Relaxed crystal structures

Eu2Ir2Br (P-6m2), relaxed in r2SCAN:
{"group": "P-6m2", "cell": {"a": 4.301, "c": 8.329}, "sites": [["Eu", "2g", 0, 0, 0.2301], ["Ir", "1c", "1/3", "2/3", 0], ["Ir", "1e", "2/3", "1/3", 0], ["Br", "1d", "1/3", "2/3", 0.5]]}

Y2B2Br (P-6m2), relaxed in r2SCAN:
{"group": "P-6m2", "cell": {"a": 3.435, "c": 8.168}, "sites": [["Y", "2g", 0, 0, 0.2189], ["B", "1c", "1/3", "2/3", 0], ["B", "1e", "2/3", "1/3", 0], ["Br", "1d", "1/3", "2/3", 0.5]]}

Ca2Ir2I (P-6m2), relaxed in r2SCAN:
{"group": "P-6m2", "cell": {"a": 4.284, "c": 8.478}, "sites": [["Ca", "2g", 0, 0, 0.2184], ["Ir", "1c", "1/3", "2/3", 0], ["Ir", "1e", "2/3", "1/3", 0], ["I", "1d", "1/3", "2/3", 0.5]]}

Y2Os2I (P-6m2), relaxed in r2SCAN:
{"group": "P-6m2", "cell": {"a": 4.25, "c": 8.56}, "sites": [["Y", "2g", 0, 0, 0.2114], ["Os", "1c", "1/3", "2/3", 0], ["Os", "1e", "2/3", "1/3", 0], ["I", "1d", "1/3", "2/3", 0.5]]}

Th2Os2I (P-6m2), relaxed in PBE:
{"group": "P-6m2", "cell": {"a": 4.307, "c": 8.851}, "sites": [["Th", "2g", 0, 0, 0.2122], ["Os", "1c", "1/3", "2/3", 0], ["Os", "1e", "2/3", "1/3", 0], ["I", "1d", "1/3", "2/3", 0.5]]}

Y2Ru2I (P-6m2), relaxed in r2SCAN:
{"group": "P-6m2", "cell": {"a": 4.245, "c": 8.493}, "sites": [["Y", "2g", 0, 0, 0.2066], ["Ru", "1c", "1/3", "2/3", 0], ["Ru", "1e", "2/3", "1/3", 0], ["I", "1d", "1/3", "2/3", 0.5]]}

Y2Ir2I (P-6m2), relaxed in PBE:
{"group": "P-6m2", "cell": {"a": 4.312, "c": 8.442}, "sites": [["Y", "2g", 0, 0, 0.2047], ["Ir", "1c", "1/3", "2/3", 0], ["Ir", "1e", "2/3", "1/3", 0], ["I", "1d", "1/3", "2/3", 0.5]]}

Zr2Be2I (P-6m2), relaxed in PBE:
{"group": "P-6m2", "cell": {"a": 3.683, "c": 7.685}, "sites": [["Zr", "2g", 0, 0, 0.2136], ["Be", "1c", "1/3", "2/3", 0], ["Be", "1e", "2/3", "1/3", 0], ["I", "1d", "1/3", "2/3", 0.5]]}

Hf2Be2I (P-6m2), relaxed in PBE:
{"group": "P-6m2", "cell": {"a": 3.646, "c": 7.65}, "sites": [["Hf", "2g", 0, 0, 0.21], ["Be", "1c", "1/3", "2/3", 0], ["Be", "1e", "2/3", "1/3", 0], ["I", "1d", "1/3", "2/3", 0.5]]}

Zr2Be2I (P-6m2), relaxed in r2SCAN:
{"group": "P-6m2", "cell": {"a": 3.684, "c": 7.705}, "sites": [["Zr", "2g", 0, 0, 0.2135], ["Be", "1c", "1/3", "2/3", 0], ["Be", "1e", "2/3", "1/3", 0], ["I", "1d", "1/3", "2/3", 0.5]]}

Sc2Be2I (P-6m2), relaxed in PBE:
{"group": "P-6m2", "cell": {"a": 3.816, "c": 7.573}, "sites": [["Sc", "2g", 0, 0, 0.2074], ["Be", "1c", "1/3", "2/3", 0], ["Be", "1e", "2/3", "1/3", 0], ["I", "1d", "1/3", "2/3", 0.5]]}

Gd2Os2I (P-6m2), relaxed in r2SCAN:
{"group": "P-6m2", "cell": {"a": 4.241, "c": 8.652}, "sites": [["Gd", "2g", 0, 0, 0.2162], ["Os", "1c", "1/3", "2/3", 0], ["Os", "1e", "2/3", "1/3", 0], ["I", "1d", "1/3", "2/3", 0.5]]}
